Relaxed surfaces of SZr4Si4As2Se (P4mm)

Miller indices refer to the conventional cell with roughly a = 3.6 Å, c = 16.6 Å. A slab's termination, or an adsorbate's site, needn't be the most stable one. Unless it was free, the lattice is the bulk crystal's, which may come from another functional.

A (001) slab (2 As, 1 S, 1 Se, 4 Si and 4 Zr atoms), relaxed in r2SCAN with the first 4 atoms held:
12
Lattice="3.6028 0 0 0 3.6028 0 0 0 29.5646" pbc="T T F"
Zr 1.801 1.801 12.768
As 0 0 13.788
As 1.801 1.801 15.676
Zr 0 0 16.695
S 1.801 1.801 7.47
Zr 0 0 8.4
Si 1.801 0 10.584
Si 0 1.801 10.584
Si 1.801 0 18.886
Si 0 1.801 18.886
Zr 1.801 1.801 21.059
Se 0 0 22.175

A (110) slab (8 As, 4 S, 4 Se, 16 Si and 16 Zr atoms), relaxed in r2SCAN:
48
Lattice="5.0951 0 0 0 16.6237 0 0 0 25.1901" pbc="T T F"
Si 2.444 4.411 8.135
Si 4.988 11.994 8.119
As 2.438 6.813 8.301
As 4.988 9.605 8.339
Se 2.443 15.462 8.406
S 4.984 1.025 8.692
Zr 4.984 6.079 8.919
Zr 2.442 10.386 8.92
Zr 4.99 14.666 8.879
Zr 2.435 1.74 8.982
Si 1.12 3.979 10.146
Si 3.755 3.979 10.149
Si 1.206 12.49 10.135
Si 3.678 12.49 10.135
As 4.984 7.253 11.234
As 2.442 9.222 11.237
S 2.437 0.908 11.343
Zr 4.984 1.836 11.33
Zr 2.437 6.229 11.31
Zr 4.989 10.252 11.316
Zr 2.442 14.632 11.279
Se 4.99 15.604 11.337
Si 1.162 4.054 12.594
Si 3.71 4.054 12.596
Si 1.168 12.436 12.595
Si 3.716 12.436 12.595
S 4.985 0.908 13.847
Zr 2.437 1.836 13.86
Zr 4.984 6.229 13.88
Zr 2.442 10.252 13.875
Zr 4.99 14.632 13.911
Se 2.442 15.604 13.853
As 2.436 7.253 13.956
As 4.989 9.222 13.953
Si 1.207 3.979 15.041
Si 3.668 3.979 15.044
Si 1.13 12.49 15.055
Si 3.753 12.49 15.055
Zr 4.982 1.74 16.209
Zr 2.436 6.079 16.271
Zr 4.989 10.386 16.27
Zr 2.443 14.666 16.311
S 2.436 1.025 16.498
Se 4.991 15.462 16.784
As 4.985 6.813 16.889
As 2.44 9.605 16.851
Si 4.992 4.411 17.055
Si 2.44 11.994 17.071

A (102) slab (8 As, 4 S, 4 Se, 16 Si and 16 Zr atoms), relaxed in r2SCAN with the first 20 atoms held:
48
Lattice="3.6028 0 0 0 18.1181 0 0 0 27.3884" pbc="T T F"
Si 0 0.161 11.197
Si 0 9.209 11.192
Zr 0 6.486 11.976
Zr 0 15.544 11.975
Zr 1.801 2.167 12.067
Zr 1.801 11.215 12.062
Si 1.801 8.492 12.845
Si 1.801 17.562 12.85
As 1.801 4.835 13.223
S 1.801 14.019 13.277
As 0 2.386 14.125
Se 0 11.413 14.111
Si 0 7.776 14.498
Si 0 16.846 14.503
Zr 0 5.053 15.281
Zr 0 14.111 15.281
Zr 1.801 0.735 15.372
Zr 1.801 9.782 15.368
Si 1.801 7.059 16.151
Si 1.801 16.129 16.155
Se 0 14.45 7.315
As 0 5.481 7.669
Si 0 1.353 7.906
Si 0 10.715 7.936
Zr 1.801 3.548 8.727
Zr 0 8.077 8.671
Zr 1.801 12.89 8.683
Zr 0 16.844 8.801
Si 1.801 0.812 9.463
Si 1.801 10.068 9.47
As 1.801 6.295 9.714
S 1.801 15.408 10.012
As 0 3.771 10.749
Se 0 12.877 10.772
As 1.801 3.448 16.599
S 1.801 12.549 16.585
Se 0 9.974 17.361
As 0 0.934 17.622
Si 0 6.398 17.899
Si 0 15.295 17.865
Zr 0 3.661 18.623
Zr 1.801 8.443 18.616
Zr 0 12.489 18.614
Zr 1.801 17.281 18.67
Si 1.801 14.663 19.405
Si 1.801 5.836 19.459
As 1.801 1.742 19.682
S 1.801 10.995 19.824

A (111) slab (10 As, 5 S, 5 Se, 20 Si and 20 Zr atoms), relaxed in r2SCAN with the first 24 atoms held:
60
Lattice="5.0951 0 0 2.5475 16.8177 0 0 0 27.2575" pbc="T T F"
Zr 2.548 13.626 11.275
Se 5.095 14.611 11.426
S 2.548 16.646 11.738
Zr 2.548 0.7 11.872
Si 3.821 11.271 12.203
Si 6.369 11.271 12.203
Zr 5.095 5.036 12.536
As 2.548 6.044 12.691
As 5.095 7.91 12.977
Zr 2.548 8.917 13.131
Si 1.274 2.681 13.464
Si 3.821 2.681 13.464
Zr 5.095 13.24 13.793
Se 2.548 14.225 13.944
S 5.095 16.26 14.256
Zr 5.095 0.314 14.39
Si 3.821 10.885 14.721
Si 6.369 10.885 14.721
Zr 2.548 4.65 15.054
As 5.095 5.658 15.209
As 2.548 7.524 15.495
Zr 5.095 8.531 15.649
Si 1.274 2.295 15.982
Si 3.821 2.295 15.982
As 2.548 6.4 7.203
As 5.095 9.128 7.629
Zr 5.095 6.23 7.738
Zr 2.548 9.167 8.179
Si 1.275 3.458 8.468
Si 3.82 3.458 8.468
Se 2.548 14.894 8.584
Zr 5.095 14.074 8.942
S 2.548 0.191 9.202
Zr 5.095 1.066 9.433
Si 3.811 11.654 9.624
Si 6.379 11.654 9.624
Zr 2.548 5.448 10.002
As 5.095 6.39 10.262
As 2.548 8.327 10.553
Zr 5.095 9.306 10.594
Si 1.262 3.081 10.925
Si 3.834 3.081 10.925
Zr 2.548 12.871 16.363
Se 5.095 13.825 16.494
S 2.548 15.803 16.671
Zr 5.095 16.733 16.838
Si 3.829 10.502 17.208
Si 6.361 10.502 17.208
Zr 5.095 4.286 17.525
As 2.548 5.28 17.897
Zr 2.548 8.117 18.066
Si 1.27 1.899 18.437
Si 3.825 1.899 18.437
Zr 5.095 12.429 18.825
Zr 2.548 16.318 19.064
Se 2.548 13.382 19.198
S 5.095 15.621 19.339
As 5.095 7.972 19.422
Si 3.797 10.111 19.614
Si 6.393 10.111 19.614

A (112) slab (10 As, 5 S, 5 Se, 20 Si and 20 Zr atoms), relaxed in r2SCAN with the first 16 atoms held:
60
Lattice="5.0951 0 0 0 17.387 0 0 0 25.8969" pbc="T T F"
Zr 0 8.252 11.09
Zr 2.548 16.944 11.09
Zr 0 3.752 12.375
Zr 2.548 12.433 12.371
As 2.548 4.726 12.674
Se 0 13.386 12.663
Si 1.274 9.969 12.948
Si 3.821 9.969 12.948
Si 1.274 1.287 12.952
Si 3.821 1.287 12.952
As 0 6.531 13.227
S 2.548 15.355 13.267
Zr 2.548 7.505 13.526
Zr 0 16.198 13.525
Zr 2.548 3.005 14.811
Zr 0 11.687 14.807
As 2.548 5.022 7.052
Se 0 14.831 7.475
Zr 0 5.353 7.708
Zr 2.548 13.985 7.753
Si 1.31 2.704 8.111
Si 3.785 2.704 8.111
As 0 8.099 8.145
Si 1.266 11.523 8.117
Si 3.829 11.523 8.117
S 2.548 16.789 8.38
Zr 0 0.221 8.727
Zr 2.548 8.998 8.659
Zr 2.548 4.464 9.955
Zr 0 13.241 9.959
As 0 5.425 10.272
Se 2.548 14.184 10.318
Si 1.268 2.036 10.521
Si 3.827 2.036 10.521
Si 1.282 10.743 10.474
Si 3.813 10.743 10.474
As 2.548 7.318 10.764
S 0 16.086 10.818
As 0 3.943 15.124
Se 2.548 12.615 15.119
Si 1.262 0.535 15.41
Si 3.833 0.535 15.41
Si 1.281 9.211 15.387
Si 3.814 9.211 15.387
As 2.548 5.834 15.62
S 0 14.551 15.582
Zr 0 6.775 15.938
Zr 2.548 15.435 15.883
Zr 0 2.28 17.23
Zr 2.548 10.937 17.241
As 2.548 3.128 17.747
Se 0 11.828 17.711
Si 1.234 8.491 17.793
Si 3.861 8.491 17.793
Si 1.279 17.16 17.763
Si 3.816 17.16 17.763
Zr 0 14.691 18.035
Zr 2.548 5.852 18.185
S 2.548 13.965 18.198
As 0 6.148 18.841

A (213) slab (14 As, 7 S, 7 Se, 28 Si and 28 Zr atoms), relaxed in r2SCAN with the first 30 atoms held:
84
Lattice="8.056 0 0 -1.6112 17.3121 0 0 0 25.8333" pbc="T T F"
Zr 2.417 4.45 11.205
As -0.806 10.078 11.247
Si 0.806 6.775 11.368
Si 0 15.42 11.371
Zr 0 0.444 11.531
As 1.611 12.116 11.493
Zr 4.028 13.319 11.982
S 2.417 1.516 12.058
Si 3.222 7 12.141
Si 2.417 15.645 12.145
Se 4.834 3.718 12.257
Zr 1.611 9.324 12.305
Zr 7.25 4.9 12.752
As 4.028 10.528 12.794
Si 5.639 7.225 12.915
Si 4.834 15.87 12.918
As 6.445 12.565 13.04
Zr 4.834 0.894 13.078
Zr 0.806 13.769 13.529
S 7.25 1.966 13.605
Si 0 7.45 13.689
Si -0.806 16.094 13.692
Se 1.611 4.168 13.804
Zr 6.445 9.774 13.852
Zr 4.028 5.35 14.299
As 0.806 10.977 14.341
Si 2.417 7.675 14.462
Si 1.611 16.319 14.465
Zr 1.611 1.344 14.625
As 3.222 13.015 14.587
Se 6.46 2.349 7.416
Si 5.145 6.123 7.498
As 1.447 10.166 7.613
Zr 3.23 7.965 7.805
As 5.71 8.598 7.929
Zr 0.672 3.373 8.336
Si 7.291 5.754 8.407
Si 6.248 14.608 8.393
Zr 4.992 17.087 8.68
Se 3.217 2.841 8.907
S 0.868 0.604 8.968
Si 1.613 6.043 8.953
Zr 2.399 12.461 9.003
As 5.04 12.409 9.087
Si 0.698 14.704 9.07
Zr 0.008 8.394 9.276
Zr 5.613 3.955 9.646
As 2.489 9.662 9.747
Si 4.031 6.271 9.821
Si 3.191 15.09 9.765
Zr 3.147 0.033 10.084
S 5.593 1.128 10.536
Zr -0.846 12.894 10.52
Si 6.442 6.503 10.625
Si 5.616 15.257 10.647
Zr 4.882 8.825 10.749
Se -0.029 3.228 10.782
S 4.062 2.484 15.051
Zr 5.595 14.259 15.081
Si 4.865 7.834 15.203
Si 4.036 16.578 15.195
Se 6.496 4.595 15.327
Zr 3.263 10.21 15.31
Zr 0.847 5.829 15.792
Si 6.444 16.804 16.009
Zr 6.487 1.821 16.142
Si 7.272 8.041 16.079
As -0.065 13.433 16.087
Zr 2.418 14.692 16.553
As 5.425 10.722 16.746
S 0.855 2.806 16.782
Si 1.707 8.424 16.764
Zr 0.012 10.655 16.834
Si 0.816 17.029 16.863
Se 3.085 5.224 17.067
Zr 5.522 6.076 17.231
Si 4.804 0.017 17.394
Zr 3.349 2.392 17.382
Si 4.236 8.529 17.443
As 4.773 14.465 17.899
Zr -0.809 15.128 18.027
S 5.561 3.375 18.173
As 0.976 12.933 18.225
Si 5.309 16.94 18.341

A (213) slab (14 As, 7 S, 7 Se, 28 Si and 28 Zr atoms), relaxed in r2SCAN with the first 30 atoms held:
84
Lattice="8.056 0 0 -1.6112 17.3121 0 0 0 25.7465" pbc="T T F"
Zr 5.639 4 11.205
As 2.417 9.628 11.247
Si 4.028 6.325 11.368
Si 3.222 14.97 11.371
As 4.834 11.666 11.493
Zr 1.611 17.307 11.531
Zr -0.806 12.87 11.982
S 5.639 1.066 12.058
Si 6.445 6.55 12.141
Si 5.639 15.195 12.145
Se 0 3.268 12.257
Zr 4.834 8.875 12.305
Zr 2.417 4.45 12.752
As -0.806 10.078 12.794
Si 0.806 6.775 12.915
Si 0 15.42 12.918
As 1.611 12.116 13.04
Zr 0 0.444 13.078
Zr 4.028 13.319 13.529
S 2.417 1.516 13.605
Si 3.222 7 13.689
Si 2.417 15.645 13.692
Se 4.834 3.718 13.804
Zr 1.611 9.324 13.852
Zr 7.25 4.9 14.299
As 4.028 10.528 14.341
Si 5.639 7.225 14.462
Si 4.834 15.87 14.465
Zr 4.834 0.894 14.625
As 6.445 12.565 14.587
Se 1.629 1.895 7.421
Si 0.313 5.67 7.499
As 4.68 9.71 7.611
Si -0.821 14.005 7.646
Zr 6.46 7.522 7.812
As 0.885 8.146 7.937
Zr 3.889 2.891 8.338
Si 2.457 5.3 8.414
Si 1.539 14.198 8.5
Zr 0.105 16.518 8.614
Se 6.441 2.388 8.909
Zr 5.679 12.07 8.918
S 4.078 0.166 8.963
Si 4.836 5.596 8.961
As 0.275 11.931 9.01
Si 3.958 14.284 9.065
Zr 3.238 7.952 9.281
Zr 0.787 3.488 9.641
As 5.73 9.253 9.748
Si 7.258 5.815 9.82
Si 6.432 14.65 9.817
Zr 4.757 16.92 10.067
S 0.77 0.673 10.506
Zr 2.409 12.455 10.547
Si 1.611 6.049 10.625
Si 0.773 14.81 10.684
Se 3.196 2.772 10.791
Zr 0.048 8.366 10.756
S 7.304 1.986 15.088
Zr 0.714 13.844 15.087
Si 0.032 7.382 15.205
Si -0.796 16.143 15.185
Se 1.664 4.145 15.325
Zr 6.488 9.755 15.309
Zr 4.077 5.379 15.797
Si 1.626 16.344 15.937
Zr 1.697 1.376 16.143
Si 2.442 7.591 16.08
As 3.062 13 16.109
Zr 5.593 14.205 16.529
S 4.099 2.343 16.79
Si 4.932 7.978 16.773
Zr 3.224 10.209 16.829
As 0.584 10.267 16.764
Si 4.111 16.567 16.934
Se 6.315 4.737 17.075
Zr 0.69 5.628 17.228
Zr 6.609 1.893 17.415
Si -0.609 8.072 17.445
Si -1.489 16.707 17.425
As -0.283 14.549 18.048
Zr 2.362 14.766 17.979
S 0.756 2.927 18.173
As 4.069 12.567 18.261

A (214) slab (14 As, 7 S, 7 Se, 28 Si and 28 Zr atoms), relaxed in r2SCAN with the first 32 atoms held:
84
Lattice="8.056 0 0 3.2224 17.8293 0 0 0 25.509" pbc="T T F"
Zr 7.25 5.704 10.895
Si 5.639 8.035 10.856
Zr 8.862 14.608 10.9
Si 7.25 16.938 10.86
Zr 4.834 1.742 11.568
Si 8.056 8.326 11.607
Zr 6.445 10.656 11.568
Si 9.667 17.229 11.611
S 7.25 2.855 12
Se 1.611 5.066 12.007
As 8.862 11.897 11.951
As 3.222 13.948 12.019
Zr 4.028 6.287 12.398
Si 2.417 8.617 12.358
Zr 5.639 15.19 12.402
Si 4.028 17.52 12.363
Zr 1.611 2.324 13.07
Si 4.834 8.908 13.109
Zr 3.222 11.238 13.07
Si 6.445 17.812 13.114
S 4.028 3.438 13.502
Se 6.445 5.649 13.509
As 5.639 12.479 13.453
As 8.056 14.531 13.522
Si 5.639 0.274 13.865
Zr 8.862 6.869 13.9
Si 7.25 9.2 13.86
Zr 10.473 15.772 13.904
Si 8.056 0.565 14.616
Zr 6.445 2.907 14.572
Si 9.667 9.491 14.612
Zr 8.056 11.82 14.572
Se 3.227 3.257 7.323
As 5.472 11.838 7.4
Si 5.861 16.008 7.82
Si 4.151 6.842 7.873
Zr 5.478 4.387 8.138
Zr 7.306 13.565 8.08
Zr 4.792 9.455 8.611
Zr 3.361 0.729 8.693
Se 8.05 3.944 8.727
Si 6.409 7.136 8.708
As 7.17 10.513 8.747
Si 8.091 16.221 8.719
As 9.776 12.901 8.751
S 5.707 1.74 9.007
Zr 2.398 5.05 9.38
Si 8.792 7.458 9.354
Zr 4.085 14 9.385
Si 10.462 16.432 9.422
Si 3.182 7.705 10.02
Zr 9.585 10.164 10.042
Si 4.864 16.694 9.998
Zr 8.009 1.239 10.155
As 3.993 11.252 10.419
S 2.386 2.322 10.492
As 6.44 13.365 10.532
Se 4.79 4.452 10.596
S 0.856 4.058 14.892
As 2.416 13.069 14.937
Se 3.246 6.228 15.01
As 4.868 15.172 15.039
Si 2.459 0.877 15.44
Zr 5.654 7.445 15.351
Zr 7.335 16.257 15.429
Si 3.992 9.766 15.481
Si 6.448 10.038 16.044
Si 4.914 1.113 16.108
Zr 3.259 3.532 16.054
Zr 4.776 12.46 16.089
S 5.682 4.509 16.617
Se 7.92 6.899 16.642
As 7.14 13.533 16.731
As 9.752 15.915 16.727
Si 7.29 1.438 16.756
Zr 2.312 7.941 16.849
Si 8.84 10.231 16.757
Zr 4.081 16.958 16.853
Zr 8.207 4.156 17.234
Zr 9.609 12.893 17.392
Si 1.492 1.718 17.594
Si 3.014 10.475 17.657
S 2.348 5.24 17.914
As 3.403 14.591 18.077

A (203) slab (12 As, 6 S, 6 Se, 24 Si and 24 Zr atoms), relaxed in r2SCAN with the first 30 atoms held:
72
Lattice="3.6028 0 0 0 34.9601 0 0 0 26.7299" pbc="T T F"
Zr 1.801 21.212 11.478
S 1.801 33.124 11.563
Si 0 10.102 11.655
Si 1.801 27.582 11.655
As 0 4.701 11.794
Zr 0 16.483 11.835
Zr 1.801 12.181 12.331
As 1.801 23.977 12.377
Si 0 1.095 12.515
Si 1.801 18.575 12.515
Se 0 30.609 12.639
Zr 0 7.465 12.692
Zr 1.801 3.175 13.192
S 1.801 15.087 13.276
Si 1.801 9.545 13.368
Si 0 27.025 13.368
As 0 21.624 13.507
Zr 0 33.406 13.549
Zr 1.801 29.105 14.044
As 1.801 5.94 14.091
Si 1.801 0.538 14.229
Si 0 18.018 14.229
Se 0 12.572 14.353
Zr 0 24.389 14.405
Zr 1.801 20.098 14.905
S 1.801 32.011 14.989
Si 0 8.988 15.081
Si 1.801 26.468 15.081
As 0 3.587 15.22
Zr 0 15.369 15.262
Se 0 14.933 7.295
Si 0 11.278 8.251
As 0 6.051 8.527
Zr 0 17.381 8.65
Zr 1.801 13.51 8.809
Se 0 31.816 9.044
Si 0 1.99 9.119
Si 1.801 19.464 9.08
Zr 0 8.741 9.252
Zr 1.801 4.246 9.779
Si 1.801 10.795 9.851
S 1.801 16.087 9.928
Si 0 28.139 10.042
As 0 22.974 10.238
Zr 0 34.418 10.243
As 1.801 7.076 10.461
Zr 1.801 30.395 10.549
Si 1.801 1.6 10.723
Si 0 19.126 10.725
Se 0 13.695 10.894
Zr 0 25.574 11.03
Zr 1.801 11.129 15.679
As 1.801 22.941 15.875
Si 1.801 17.477 15.999
Se 0 29.505 15.999
Si 0 34.859 16.013
Zr 0 6.378 16.102
Zr 1.801 1.979 16.564
S 1.801 13.958 16.587
Si 1.801 8.62 16.729
Si 0 25.997 16.887
Zr 0 32.145 17.013
As 0 20.592 17.098
As 1.801 4.605 17.331
Zr 1.801 28.109 17.404
Si 0 17.001 17.589
Si 1.801 34.403 17.612
Zr 0 23.369 17.876
Zr 1.801 18.943 18.255
S 1.801 30.76 18.355
Si 1.801 25.601 18.5
As 1.801 21.543 19.121

A (212) slab (14 As, 7 S, 7 Se, 28 Si and 28 Zr atoms), relaxed in r2SCAN with the first 32 atoms held:
84
Lattice="8.056 0 0 1.6112 16.9331 0 0 0 25.6733" pbc="T T F"
Si 1.611 5.547 10.849
Si 6.445 14.002 10.851
Zr 8.056 7.847 11.223
Zr 4.834 16.314 11.223
Zr 5.639 3.4 11.265
Zr 2.417 11.855 11.267
Si 4.028 5.7 11.639
Si 8.862 14.155 11.642
S 5.639 0.4 11.846
As 2.417 9 11.82
Se 8.056 2.575 12.245
As 4.834 11.007 12.252
Si 6.445 5.854 12.43
Si 3.222 14.308 12.433
Zr 2.417 3.707 12.846
Zr 4.834 8.153 12.805
Zr 7.25 12.161 12.849
Zr 1.611 16.621 12.805
Si 0.806 6.007 13.221
Si 5.639 14.462 13.223
S 2.417 0.707 13.428
As 7.25 9.307 13.402
Se 4.834 2.882 13.827
As 1.611 11.314 13.834
Si 3.222 6.16 14.012
Si 8.056 14.615 14.014
Zr 7.25 4.013 14.428
Zr 1.611 8.46 14.387
Zr 4.028 12.468 14.431
Zr 6.445 16.928 14.387
Si 5.639 6.314 14.803
Si 2.417 14.768 14.805
As 7.367 9.525 7.025
Se 1.629 1.65 7.284
Si 8.279 5.234 7.79
Si 4.631 13.475 7.801
Zr 6.494 7.216 8.152
As 3.474 11.231 8.226
Zr 8.862 11.401 8.18
Zr 3.884 2.595 8.304
Zr 3.378 15.918 8.319
As 0.822 8.304 8.523
Si 7.146 13.558 8.508
Si 2.459 4.976 8.561
S 5.696 16.712 8.693
Se 6.43 1.994 8.835
Si 4.817 5.194 9.148
Si 1.59 13.868 9.235
Zr 0.778 3.048 9.645
Zr 3.201 7.495 9.705
Zr 5.648 11.518 9.712
Zr 7.982 16.061 9.751
Si 7.281 5.352 10.051
Si 4.016 13.904 10.109
As 5.575 8.651 10.179
S 0.765 0.163 10.298
As 8.127 10.685 10.567
Se 3.193 2.229 10.733
S 7.282 1.088 14.919
As 3.965 9.633 15.081
Se 1.655 3.156 15.38
As 6.51 11.655 15.46
Si 8.081 6.408 15.558
Si 4.802 14.948 15.63
Zr 1.651 0.336 15.946
Zr 6.433 8.805 15.935
Zr 8.884 12.82 15.932
Zr 4.07 4.321 15.951
Si 2.433 6.48 16.441
Si 7.272 15.109 16.518
S 4.079 1.282 16.659
Si 1.579 15.361 17.036
Si 4.923 6.793 17.141
Zr 6.573 0.793 17.236
Se 6.312 3.637 17.178
As 3.209 12.163 17.162
Zr 0.694 4.462 17.419
As 8.614 9.15 17.406
Zr 3.215 8.942 17.466
Zr 5.645 13.079 17.486
Si 7.484 6.905 17.856
Si 3.658 14.801 17.959
S 0.734 1.693 18.111
As 4.672 10.835 18.651
